Relaxed structures from a DFT study of these cases:
- a Si vacancy with added 3 H near the interface of HfO2/SiO2 on Si0.75Ge0.25(001) strained to Si
- a Si vacancy near the interface of HfO2/SiO2 on Si0.75Ge0.25(001) strained to Si

They can include metastable forms and reference structures, such as a clean host or a free molecule. Learned potentials proposed many of the starting structures, and made any amorphous part.

A periodic cell (Ge22H7Hf33O130Si99, charge -1), relaxed in r2SCAN:
291
Lattice="10.8885 0 0 0 10.8885 0 1.0626 -0.3853 38.1647" pbc="T T T"
O 2.839 2.769 0.047
O 8.31 8.136 0.099
Si 4.043 3.867 0.218
Si 9.472 9.274 0.199
Si 1.595 1.751 0.326
Si 1.997 7.063 0.296
Si 4.07 9.389 0.275
Si 7.205 6.984 0.401
Si 7.502 1.805 0.485
Si 9.143 3.572 0.481
Ge 2.83 0.059 1.536
Si 0.242 8.144 1.494
Si 8.511 0.053 1.632
Si 5.673 2.779 1.591
Si 3.066 5.509 1.636
Ge 5.588 8.183 1.628
Ge 8.306 5.393 1.727
Ge 0.07 2.759 1.761
Si 4.298 1.384 2.928
Ge 1.558 4.214 3
Si 9.811 6.795 2.958
Si 1.52 9.525 2.964
Ge 7.019 9.616 2.97
Si 6.91 4.09 3.118
Si 4.333 6.807 3.107
Si 9.765 1.295 3.168
Ge 8.405 8.162 4.346
Si 5.614 0.052 4.366
Ge 2.941 2.741 4.354
Si 8.338 2.716 4.414
Si 0.201 5.514 4.435
Si 2.909 8.203 4.366
Si 0.259 -0.043 4.463
Si 5.648 5.465 4.503
Si 1.591 1.372 5.79
Si 6.981 1.37 5.755
Si 4.262 4.107 5.792
Si 9.72 4.1 5.765
Si 7.038 6.824 5.806
Si 1.571 6.854 5.761
Si 9.748 9.52 5.773
Si 4.282 9.563 5.753
Ge 8.369 0.006 7.139
Si 0.211 2.746 7.127
Si 5.646 8.189 7.126
Si 2.966 0.054 7.164
Ge 5.619 2.717 7.152
Ge 2.908 5.485 7.173
Si 8.399 5.473 7.168
Ge 11.072 8.151 7.179
Si 9.772 1.38 8.512
Si 1.536 4.089 8.539
Si 4.338 6.828 8.541
Si 7.008 9.503 8.52
Ge 1.575 9.575 8.55
Si 4.277 1.387 8.592
Ge 6.982 4.142 8.553
Si 9.718 6.796 8.601
Si 5.687 -0.016 9.872
Si 11.06 0.02 9.933
Ge 8.387 2.71 9.912
Si 2.979 2.86 9.915
Si 11.101 5.449 9.946
Si 8.349 8.178 9.946
Si 5.563 5.435 9.969
Ge 2.963 8.169 9.957
Si 1.605 1.417 11.139
Si 7.068 1.256 11.268
Si 9.718 4.105 11.289
Si 1.552 6.814 11.344
Si 6.966 6.803 11.274
Si 4.391 9.549 11.286
Si 4.405 4.005 11.42
Si 9.691 9.547 11.36
H 6.146 2.168 11.972
Ge 3.013 0.112 12.527
Ge 11.081 2.654 12.556
Si 3.015 5.488 12.598
Ge 8.371 5.504 12.688
Si 11.095 8.198 12.7
Si 8.321 -0.018 12.8
Ge 5.678 8.16 12.755
H 6.247 3.366 13.498
H 5.388 1.925 13.769
Ge 1.616 4.079 13.861
Si 1.67 9.601 13.883
Si 9.764 1.32 14.063
Si 9.763 6.849 14.109
Si 4.21 6.838 14.153
Si 4.239 1.163 14.284
Si 7.133 4.235 14.294
Ge 7.014 9.522 14.349
Si 10.993 5.216 15.242
Si 0.539 0.176 15.302
Si 2.617 2.495 15.264
Si 8.803 2.995 15.375
Si 3.22 8.651 15.362
Si 5.856 5.815 15.485
Si 5.013 10.238 15.533
Si 8.254 7.869 15.637
O 1.486 1.425 15.79
O 9.953 4.075 15.883
O 7.001 6.879 15.977
H 0.873 5.852 16.337
O 3.039 3.329 16.601
O 8.244 2.201 16.704
O 11.188 10.225 16.707
O 2.411 8.541 16.834
O 5.11 5.433 16.896
H 5.278 10.574 16.964
O 8.914 8.11 17.14
Si 1.265 9.336 17.677
Si 2.596 3.39 18.145
O 6.486 3.557 18.056
Si 7.875 2.731 18.179
O 10.038 5.928 18.171
O 1.076 3.986 18.293
Si 5.319 4.657 18.279
Si 9.777 7.516 18.376
O 11.197 8.284 18.457
O 9.222 3.493 18.717
O 2.691 1.911 18.77
O 3.84 4.216 18.82
Si 10.505 4.513 18.823
O 1.998 10.256 18.804
O 7.455 1.515 19.142
O 5.955 5.574 19.463
Si 2.071 0.737 19.664
O 8.976 7.726 19.811
O 0.56 1.235 20.033
O 6.66 10.074 20.147
Si 7.527 0.549 20.415
O 10.723 4.778 20.401
O 9.117 0.243 20.619
O 2.917 0.549 21.031
Si 6.378 5.179 20.972
Si 10.393 1.016 21.207
O 7.82 4.525 21.268
Si 9.181 7.98 21.398
Hf 5.992 8.789 21.459
O 5.275 4.144 21.601
O 6.368 6.649 21.685
O 7.064 1.211 21.809
O 3.24 5.746 21.824
O 10.346 8.946 21.768
Hf 9.712 4.455 21.986
O 10.039 2.406 22.051
O 4.144 8.219 22.057
O 7.838 8.56 22.226
O 2.838 3.128 22.321
Si 3.876 4.351 22.347
O 9.314 6.574 22.262
O 1.542 7.688 22.31
O 11.053 0.272 22.492
Si 3.004 7.172 22.531
O 5.389 10.26 22.732
Hf 3.135 1.018 22.932
O 11.282 4.801 23.313
Hf 0.686 9.224 23.286
Hf 7.568 6.619 23.497
O 2.58 9.942 23.452
Hf 6.57 0.835 23.689
O 4.89 1.939 23.737
O 1.587 1.8 23.896
O 3.829 4.582 24.007
O 6.458 4.988 23.982
Hf 10.43 1.528 24.107
O 8.85 4.852 24.122
O 8.404 1.969 24.162
O 3.333 7.189 24.208
O 5.868 7.595 24.216
Hf 1.836 3.814 24.333
Hf 4.433 9.176 24.281
O 11.454 7.817 24.821
Hf 10.419 6.023 24.891
O 10.624 10.591 24.889
O 8.718 7.442 24.951
O 6.213 10.131 25.048
Hf 5.027 5.903 25.144
O 3.71 0.319 25.221
Hf 7.496 3.591 25.17
O 10.991 3.054 25.417
O 1.368 5.466 25.628
O 6.572 1.655 25.7
Hf 4.531 2.18 25.871
O 2.709 2.996 26.059
O 5.578 3.993 26.093
Hf 2.147 7.302 26.168
O 3.706 8.756 26.188
O 6.69 6.254 26.484
O 3.748 6.006 26.667
O 8.593 9.756 26.682
O 9.781 5.982 26.767
Hf 6.809 -0.258 26.911
Hf 8.287 7.571 26.942
Hf 10.513 10.405 26.944
O 1.447 0.759 27.004
O 1.271 9.105 27.026
O 7.987 3.741 27.063
Hf 3.012 10.457 27.061
O 9.916 1.436 27.192
Hf 0.93 2.698 27.314
O 4.684 0.876 27.509
O 6.481 8.803 27.711
Hf 6.5 4.899 28.05
O 1.938 6.891 28.229
O 9.962 7.931 28.178
O 7.258 1.119 28.346
O 10.381 3.898 28.355
Hf 8.869 2.48 28.534
O 2.23 3.777 28.474
O 4.894 3.657 28.617
Hf 3.37 5.456 28.652
O 8.013 6.156 28.706
Hf 9.946 5.838 28.907
O 5.215 6.374 29.004
O 2.762 9.707 29.025
O 10.61 10.319 29.028
Hf 0.823 8.496 29.134
Hf 5.588 1.866 29.359
O 0.915 1.851 29.499
Hf 5.753 8.314 29.543
O 7.29 3.453 29.558
O 5.402 10.473 29.816
O 3.717 1.493 30.045
O 11.061 6.919 30.266
O 9.271 1.866 30.426
Hf 2.346 2.954 30.354
O 2.894 5.096 30.536
O 7.371 8.188 30.516
Hf 10.89 0.474 30.739
Hf 3.599 10.349 30.677
O 9.527 4.653 30.883
O 4.391 8.455 31.039
O 0.904 9.344 31.041
O 5.837 2.492 31.388
Hf 7.918 3.229 31.55
O 1.935 0.839 31.75
O 1.04 3.67 31.803
Si 10.562 4.487 32.105
Si 7.699 8.385 32.086
O 3.487 3.361 32.223
O 7.059 4.916 32.215
O 9.159 7.822 32.347
Hf 11.153 7.852 32.3
O 9.867 0.078 32.426
O 2.379 7.194 32.41
O 7.451 9.933 32.456
Hf 2.499 5.166 32.617
Si 4.82 2.584 32.666
O 7.789 1.685 32.77
O 11.221 5.795 32.773
O 3.197 9.819 32.849
O 6.485 7.574 32.9
O 4.251 1.095 33.022
Si 8.393 0.228 33.072
Si 2.735 0.458 33.141
O 4.71 5.926 33.086
Hf 4.039 7.933 33.116
O 9.733 3.57 33.197
Si 6.36 5.92 33.237
O 5.431 3.303 33.993
O 11.179 8.712 34.08
O 1.909 0.764 34.455
O 2.428 5.176 34.572
O 7.172 5.822 34.646
O 8.243 0.046 34.691
Si 9.961 3.418 34.866
O 3.399 7.587 34.963
O 11.491 2.869 35.185
O 8.765 2.489 35.39
O 9.622 4.9 35.397
O 9.243 7.455 35.374
O 3.471 2.53 35.454
Si 5.099 2.785 35.526
Si 10.74 8.126 35.516
Si 1.94 1.949 35.578
Si 8.474 6.047 35.609
Si 2.422 6.426 35.6
Si 7.788 1.22 35.708
O 6.175 1.547 35.651
O 11.8 6.955 35.855
O 5.435 3.786 36.766
O 10.807 9.2 36.757
O 1.847 1.262 37.036
O 2.83 5.857 37.063
O 7.862 5.972 37.105
O 8.12 0.758 37.203
H 5.784 9.572 37.228
H 10.696 3.612 37.319
O 4.02 7.904 37.952

A periodic cell (Ge22H7Hf33O130Si99, charge -3), relaxed in r2SCAN:
291
Lattice="10.8885 0 0 0 10.8885 0 1.0626 -0.3853 38.1647" pbc="T T T"
O 2.854 2.766 0.074
O 8.324 8.13 0.119
Si 4.058 3.866 0.228
Si 9.486 9.27 0.205
Si 1.61 1.747 0.34
Si 2.014 7.062 0.3
Si 4.091 9.386 0.298
Si 7.215 6.981 0.413
Si 7.517 1.797 0.497
Si 9.156 3.559 0.503
Ge 2.842 0.054 1.548
Si 0.258 8.138 1.496
Si 8.531 0.049 1.637
Si 5.689 2.774 1.596
Si 3.082 5.508 1.639
Ge 5.606 8.178 1.648
Ge 8.313 5.384 1.736
Ge 0.083 2.746 1.778
Si 4.319 1.375 2.933
Ge 1.577 4.208 3.005
Si 9.826 6.785 2.959
Si 1.532 9.514 2.973
Ge 7.044 9.611 2.983
Si 6.921 4.079 3.13
Si 4.348 6.799 3.119
Si 9.782 1.281 3.184
Si 5.632 0.046 4.371
Ge 2.957 2.727 4.352
Si 8.351 2.7 4.41
Si 0.214 5.503 4.433
Ge 8.426 8.147 4.351
Si 2.922 8.192 4.364
Si 5.662 5.461 4.504
Si 0.279 10.832 4.468
Si 1.615 1.357 5.793
Si 6.996 1.361 5.763
Si 4.278 4.096 5.787
Si 9.738 4.083 5.761
Si 1.578 6.848 5.757
Si 7.056 6.809 5.811
Si 4.298 9.547 5.753
Si 9.762 9.511 5.78
Ge 8.38 -0.01 7.146
Si 0.213 2.712 7.12
Si 5.678 8.19 7.124
Si 2.991 0.038 7.162
Ge 5.627 2.709 7.151
Ge 2.92 5.472 7.158
Si 8.422 5.456 7.163
Ge 11.086 8.139 7.18
Si 9.767 1.372 8.526
Si 1.525 4.085 8.515
Ge 7.041 4.089 8.549
Si 4.339 6.836 8.514
Si 7.006 9.514 8.549
Ge 1.592 9.564 8.547
Si 4.33 1.338 8.596
Si 9.731 6.783 8.6
Si 2.926 2.768 9.847
Si 11.057 -0.007 9.922
Si 11.095 5.423 9.949
Si 5.661 5.489 9.892
Si 8.371 8.177 9.942
Si 5.78 0.045 9.951
Ge 8.337 2.612 9.975
Ge 2.991 8.173 9.959
Si 1.582 1.379 11.158
Si 4.216 4.207 11.213
Si 9.698 4.066 11.269
Si 1.546 6.819 11.319
Si 6.997 6.816 11.294
Si 4.423 9.566 11.273
Si 9.691 9.546 11.373
Si 6.867 1.456 11.479
H 5.029 3.309 12.06
Ge 3 0.075 12.532
Ge 11.063 2.636 12.559
Si 8.287 0.024 12.723
Si 2.964 5.544 12.671
Ge 8.368 5.463 12.691
Si 11.093 8.179 12.699
Ge 5.693 8.177 12.759
H 5.355 1.869 13.595
H 6.268 3.294 13.569
Ge 1.613 4.042 13.866
Si 1.665 9.572 13.896
Si 9.751 1.278 14.057
Si 9.767 6.814 14.101
Si 4.245 6.86 14.178
Si 4.245 1.152 14.258
Si 7.136 4.214 14.326
Ge 7.065 9.538 14.333
Si 10.999 5.19 15.248
Si 0.538 0.153 15.315
Si 2.635 2.474 15.272
Si 8.815 2.958 15.382
Si 3.241 8.671 15.382
Si 5.87 5.806 15.514
Si 5.054 10.247 15.509
Si 8.277 7.86 15.634
O 1.494 1.407 15.765
O 9.97 4.04 15.872
O 7.01 6.888 15.97
H 0.893 5.83 16.329
O 3.049 3.303 16.606
O 8.266 2.157 16.705
O 11.218 10.221 16.733
O 5.117 5.445 16.921
O 2.453 8.568 16.855
H 5.304 10.612 16.935
O 8.958 8.077 17.122
Si 1.294 9.339 17.719
O 6.506 3.548 17.99
O 10.073 5.887 18.146
Si 7.88 2.701 18.18
Si 2.611 3.348 18.162
O 1.091 3.948 18.292
Si 5.34 4.633 18.292
Si 9.81 7.473 18.372
O 11.23 8.245 18.439
O 9.232 3.462 18.7
O 2.715 1.865 18.762
O 3.861 4.181 18.815
Si 10.52 4.478 18.84
O 2.011 10.24 18.858
O 7.408 1.504 19.135
O 5.992 5.522 19.476
Si 2.13 0.723 19.741
O 8.992 7.666 19.786
O 0.625 1.237 20.099
O 6.699 10.011 20.094
O 9.182 0.216 20.442
Si 7.573 0.48 20.369
O 10.735 4.753 20.404
Si 6.415 5.144 20.999
O 2.985 0.555 21.081
Si 10.381 0.985 21.195
O 7.854 4.492 21.277
Si 9.226 7.937 21.376
Hf 6.028 8.76 21.459
O 5.305 4.118 21.616
O 6.406 6.625 21.682
O 10.432 8.876 21.663
O 7.206 1.095 21.8
O 3.293 5.709 21.868
O 10.013 2.375 22.017
Hf 9.756 4.418 22.028
O 4.165 8.188 22.034
O 7.897 8.541 22.198
O 2.859 3.116 22.318
O 9.347 6.545 22.258
O 1.57 7.64 22.311
Si 3.916 4.31 22.393
O 10.896 0.194 22.511
Si 3.036 7.144 22.54
O 5.466 10.201 22.718
Hf 3.184 1.077 23.048
O 11.309 4.75 23.332
Hf 0.703 9.194 23.26
O 2.572 9.915 23.435
Hf 7.604 6.613 23.504
O 5.068 1.939 23.608
Hf 6.652 0.788 23.684
O 1.476 1.766 23.83
O 6.475 4.998 24
Hf 10.396 1.491 24.124
O 3.899 4.52 24.06
O 8.862 4.847 24.129
O 8.399 1.996 24.151
O 3.36 7.172 24.213
O 5.891 7.594 24.191
Hf 4.433 9.176 24.255
Hf 1.887 3.693 24.393
O 11.467 7.794 24.8
Hf 10.465 5.982 24.895
O 8.737 7.447 24.95
O 10.617 10.559 24.915
O 3.702 0.35 25.128
O 6.172 10.117 25.065
Hf 7.477 3.579 25.174
Hf 5.045 5.925 25.155
O 10.965 3.029 25.453
O 6.566 1.653 25.691
Hf 4.463 2.271 25.664
O 1.391 5.462 25.654
O 5.591 4.041 26.145
O 2.645 2.997 26.198
Hf 2.148 7.313 26.169
O 3.694 8.784 26.167
O 6.685 6.305 26.494
O 3.766 6.04 26.69
O 8.546 9.785 26.685
O 9.792 5.998 26.775
Hf 6.727 -0.21 26.907
Hf 8.278 7.614 26.927
O 1.407 0.755 27.022
O 1.254 9.106 27.02
Hf 10.48 10.386 26.951
Hf 3.024 10.521 27.005
O 7.982 3.763 27.065
O 9.881 1.423 27.224
Hf 0.899 2.7 27.343
O 4.679 0.88 27.47
O 6.464 8.823 27.723
Hf 6.479 4.925 28.038
O 1.925 6.905 28.238
O 9.961 7.977 28.156
O 7.225 1.138 28.368
O 10.341 3.908 28.386
Hf 8.83 2.492 28.521
O 2.152 3.843 28.54
O 4.842 3.732 28.668
Hf 3.367 5.473 28.661
O 8.011 6.179 28.704
Hf 9.936 5.863 28.878
O 5.21 6.41 29.02
O 2.755 9.724 28.987
Hf 0.834 8.519 29.116
O 10.601 10.33 29.056
Hf 5.527 1.893 29.292
O 0.905 1.867 29.53
O 7.254 3.48 29.549
Hf 5.742 8.343 29.535
O 5.363 10.486 29.819
O 3.683 1.506 30.042
O 11.032 6.958 30.27
O 9.245 1.882 30.432
Hf 2.336 2.984 30.366
O 7.362 8.223 30.522
O 2.907 5.142 30.571
Hf 10.874 0.496 30.736
Hf 3.554 10.355 30.652
O 9.5 4.659 30.92
O 4.366 8.47 31.048
O 0.949 9.366 31.043
O 5.818 2.498 31.379
Hf 7.887 3.237 31.52
O 1.927 0.859 31.774
O 1.032 3.699 31.818
Si 10.545 4.503 32.127
Si 7.691 8.417 32.087
O 3.478 3.38 32.243
O 7.051 4.925 32.231
Hf 11.149 7.875 32.276
O 9.856 0.088 32.435
O 2.365 7.216 32.432
O 9.154 7.867 32.36
O 7.431 9.961 32.474
Hf 2.484 5.186 32.613
Si 4.816 2.599 32.663
O 7.785 1.716 32.79
O 11.205 5.821 32.782
O 6.488 7.594 32.909
O 3.199 9.838 32.873
Si 8.384 0.254 33.074
Si 2.737 0.476 33.15
O 4.247 1.122 33.059
O 4.712 5.948 33.106
Hf 4.035 7.955 33.102
O 9.756 3.581 33.242
Si 6.36 5.941 33.241
O 5.43 3.315 34.001
O 11.182 8.718 34.084
O 1.915 0.779 34.473
O 2.429 5.188 34.583
O 8.248 0.065 34.7
O 7.178 5.84 34.655
Si 9.973 3.431 34.893
O 3.406 7.608 34.975
O 11.501 2.881 35.233
O 8.783 2.499 35.435
O 9.626 4.908 35.441
O 9.25 7.464 35.396
O 3.479 2.543 35.488
Si 5.106 2.797 35.528
Si 10.751 8.133 35.514
Si 1.951 1.956 35.596
Si 8.476 6.057 35.619
Si 2.434 6.443 35.597
Si 7.797 1.232 35.721
O 6.185 1.564 35.67
O 11.811 6.969 35.877
O 5.442 3.792 36.78
O 10.812 9.204 36.767
O 1.864 1.258 37.054
O 2.843 5.869 37.067
O 7.856 5.987 37.118
O 8.121 0.752 37.219
H 5.811 9.572 37.256
H 10.723 3.614 37.353
O 4.043 7.904 37.972

A periodic cell (Ge22H7Hf33O130Si99, charge -2, net moment 1 μB), relaxed in r2SCAN:
291
Lattice="10.8885 0 0 0 10.8885 0 1.0626 -0.3853 38.1647" pbc="T T T"
O 2.855 2.764 0.074
O 8.325 8.132 0.121
Si 4.059 3.864 0.218
Si 9.487 9.272 0.196
Si 1.607 1.748 0.33
Si 2.012 7.06 0.291
Si 4.089 9.388 0.286
Si 7.215 6.982 0.403
Si 7.516 1.798 0.482
Si 9.159 3.567 0.486
Ge 2.842 0.055 1.542
Si 0.258 8.14 1.493
Si 8.528 0.049 1.634
Si 5.69 2.771 1.594
Si 3.081 5.505 1.635
Ge 5.605 8.181 1.639
Ge 8.316 5.387 1.729
Ge 0.082 2.751 1.77
Si 4.317 1.375 2.931
Ge 1.577 4.207 3
Si 9.825 6.788 2.958
Si 1.533 9.516 2.969
Ge 7.04 9.611 2.978
Si 6.927 4.08 3.124
Si 4.348 6.799 3.11
Si 9.781 1.285 3.177
Si 5.633 0.045 4.374
Ge 2.956 2.73 4.355
Si 8.353 2.704 4.424
Si 0.217 5.504 4.434
Si 2.925 8.193 4.369
Ge 8.424 8.153 4.353
Si 5.665 5.457 4.506
Si 0.275 10.835 4.472
Si 1.614 1.36 5.796
Si 6.996 1.361 5.769
Si 4.277 4.097 5.791
Si 9.743 4.088 5.768
Si 1.58 6.849 5.761
Si 7.056 6.81 5.812
Si 4.301 9.548 5.758
Si 9.759 9.515 5.785
Si 0.215 2.715 7.133
Si 5.68 8.191 7.134
Si 2.99 0.038 7.17
Ge 8.38 -0.007 7.158
Ge 5.627 2.712 7.16
Ge 2.92 5.474 7.167
Si 8.421 5.458 7.172
Ge 11.086 8.142 7.186
Si 9.767 1.376 8.537
Si 1.529 4.088 8.525
Si 4.34 6.839 8.524
Si 4.33 1.34 8.603
Ge 7.041 4.09 8.558
Si 9.732 6.786 8.608
Si 7.008 9.514 8.557
Ge 1.592 9.565 8.555
Si 11.058 -0.005 9.934
Si 2.929 2.77 9.859
Si 5.663 5.491 9.903
Si 5.78 0.044 9.958
Ge 8.336 2.617 9.987
Si 11.096 5.425 9.957
Ge 2.99 8.176 9.969
Si 8.374 8.18 9.953
Si 1.585 1.381 11.168
Si 4.217 4.21 11.225
Si 9.7 4.071 11.278
Si 1.544 6.823 11.328
Si 7 6.819 11.304
Si 4.423 9.568 11.281
Si 9.691 9.551 11.384
Si 6.864 1.456 11.483
H 5.029 3.313 12.072
Ge 3.006 0.08 12.541
Ge 11.064 2.639 12.567
Si 8.284 0.027 12.733
Si 2.962 5.547 12.679
Ge 8.375 5.47 12.7
Si 11.094 8.186 12.708
Ge 5.694 8.18 12.767
H 5.356 1.885 13.624
H 6.29 3.291 13.552
Ge 1.613 4.044 13.874
Si 1.67 9.577 13.903
Si 9.751 1.282 14.064
Si 9.772 6.821 14.11
Si 4.245 6.862 14.183
Si 4.246 1.154 14.271
Si 7.14 4.214 14.326
Ge 7.064 9.54 14.342
Si 0.537 0.156 15.32
Si 2.633 2.474 15.28
Si 11.003 5.195 15.257
Si 8.818 2.964 15.387
Si 3.242 8.672 15.389
Si 5.87 5.804 15.513
Si 5.054 10.248 15.521
Si 8.276 7.862 15.64
O 1.489 1.411 15.775
O 9.972 4.045 15.88
O 7.012 6.883 15.97
H 0.898 5.833 16.338
O 3.05 3.307 16.611
O 8.266 2.164 16.708
O 11.213 10.219 16.734
O 5.117 5.439 16.918
O 2.449 8.565 16.859
H 5.306 10.61 16.946
O 8.952 8.08 17.13
Si 1.29 9.337 17.719
O 6.508 3.55 18.006
Si 7.883 2.704 18.184
Si 2.614 3.353 18.166
O 10.07 5.89 18.152
O 1.093 3.951 18.298
Si 5.34 4.636 18.293
Si 9.806 7.477 18.377
O 11.226 8.248 18.447
O 9.235 3.463 18.708
O 2.722 1.87 18.769
O 3.862 4.186 18.821
Si 10.521 4.481 18.84
O 2.007 10.242 18.856
O 7.418 1.501 19.136
O 5.988 5.532 19.476
Si 2.122 0.725 19.731
O 8.991 7.671 19.794
O 0.619 1.247 20.087
O 6.699 10.016 20.102
Si 7.572 0.486 20.375
O 10.736 4.758 20.407
O 9.179 0.219 20.471
Si 6.408 5.147 20.996
O 2.971 0.549 21.08
Si 10.389 0.993 21.196
O 7.848 4.495 21.279
Si 9.218 7.942 21.383
Hf 6.023 8.761 21.454
O 5.3 4.119 21.614
O 6.399 6.626 21.685
O 10.412 8.891 21.686
O 7.187 1.108 21.801
O 3.281 5.709 21.861
O 10.018 2.379 22.027
Hf 9.747 4.424 22.02
O 4.163 8.188 22.041
O 7.884 8.54 22.205
O 2.855 3.112 22.327
O 9.344 6.548 22.262
O 1.564 7.646 22.308
Si 3.909 4.314 22.386
O 10.941 0.213 22.505
Si 3.028 7.144 22.537
O 5.453 10.208 22.718
Hf 3.176 1.062 23.025
O 11.306 4.754 23.333
Hf 0.701 9.197 23.263
O 2.575 9.916 23.435
Hf 7.597 6.61 23.503
O 5.045 1.936 23.619
Hf 6.642 0.789 23.682
O 1.504 1.769 23.859
O 6.472 4.991 23.997
Hf 10.405 1.496 24.119
O 3.883 4.527 24.052
O 8.86 4.845 24.127
O 8.403 1.984 24.156
O 3.355 7.169 24.211
O 5.887 7.591 24.198
Hf 4.436 9.167 24.251
Hf 1.874 3.721 24.386
O 11.464 7.796 24.802
Hf 10.453 5.99 24.895
O 10.611 10.562 24.905
O 8.733 7.444 24.951
O 3.703 0.345 25.132
O 6.18 10.117 25.059
Hf 7.483 3.578 25.172
Hf 5.042 5.918 25.154
O 10.968 3.034 25.446
O 1.386 5.462 25.648
O 6.564 1.653 25.685
Hf 4.475 2.256 25.69
O 5.586 4.024 26.132
O 2.651 3.002 26.18
Hf 2.148 7.311 26.166
O 3.693 8.784 26.162
O 6.685 6.291 26.491
O 3.763 6.034 26.685
O 8.549 9.781 26.683
O 9.787 5.993 26.773
Hf 6.74 -0.221 26.907
Hf 8.277 7.603 26.929
Hf 10.482 10.387 26.947
O 1.411 0.754 27.008
O 1.256 9.105 27.016
Hf 3.016 10.509 27.01
O 7.981 3.757 27.064
O 9.885 1.422 27.215
Hf 0.903 2.699 27.339
O 4.666 0.885 27.464
O 6.459 8.819 27.715
Hf 6.482 4.919 28.041
O 1.927 6.903 28.233
O 9.959 7.969 28.156
O 7.223 1.135 28.358
O 10.345 3.904 28.379
Hf 8.835 2.487 28.52
O 2.161 3.835 28.53
O 4.849 3.717 28.657
Hf 3.366 5.47 28.658
O 8.009 6.174 28.703
Hf 9.936 5.856 28.883
O 5.211 6.402 29.015
O 2.755 9.723 28.984
O 10.601 10.327 29.046
Hf 0.83 8.514 29.114
Hf 5.535 1.889 29.305
O 0.908 1.861 29.519
O 7.259 3.473 29.549
Hf 5.742 8.337 29.534
O 5.364 10.483 29.808
O 3.687 1.503 30.043
O 11.036 6.951 30.265
O 9.249 1.878 30.427
Hf 2.336 2.979 30.363
O 7.363 8.219 30.515
O 2.907 5.135 30.564
Hf 10.877 0.491 30.732
Hf 3.557 10.353 30.651
O 9.504 4.66 30.909
O 4.368 8.467 31.042
O 0.947 9.362 31.036
O 5.821 2.493 31.378
Hf 7.893 3.234 31.523
O 1.927 0.856 31.768
O 1.033 3.695 31.812
Si 10.548 4.503 32.117
Si 7.692 8.412 32.081
O 3.48 3.376 32.238
O 7.052 4.922 32.225
Hf 11.15 7.871 32.274
O 9.858 0.082 32.428
O 2.367 7.212 32.425
O 9.155 7.861 32.354
O 7.432 9.956 32.466
Hf 2.487 5.183 32.61
Si 4.816 2.595 32.66
O 7.788 1.71 32.785
O 11.207 5.818 32.777
O 6.487 7.589 32.901
O 3.198 9.835 32.864
Si 8.386 0.247 33.067
Si 2.737 0.472 33.145
O 4.247 1.117 33.053
O 4.711 5.944 33.1
Hf 4.036 7.951 33.1
O 9.751 3.58 33.228
Si 6.359 5.938 33.235
O 5.431 3.312 33.995
O 11.186 8.716 34.079
O 1.915 0.776 34.468
O 2.426 5.185 34.579
O 7.178 5.838 34.648
O 8.25 0.06 34.694
Si 9.971 3.43 34.88
O 3.406 7.605 34.971
O 11.499 2.88 35.22
O 8.781 2.499 35.424
O 9.627 4.907 35.429
O 9.251 7.463 35.391
O 3.479 2.54 35.484
Si 5.106 2.794 35.521
Si 10.752 8.132 35.509
Si 1.949 1.956 35.586
Si 8.478 6.056 35.609
Si 2.433 6.441 35.592
Si 7.797 1.23 35.709
O 6.185 1.56 35.666
O 11.813 6.97 35.879
O 5.443 3.789 36.773
O 10.811 9.206 36.761
O 1.859 1.263 37.048
O 2.844 5.864 37.061
O 7.86 5.985 37.111
O 8.125 0.753 37.208
H 5.807 9.574 37.244
H 10.728 3.617 37.337
O 4.041 7.903 37.968
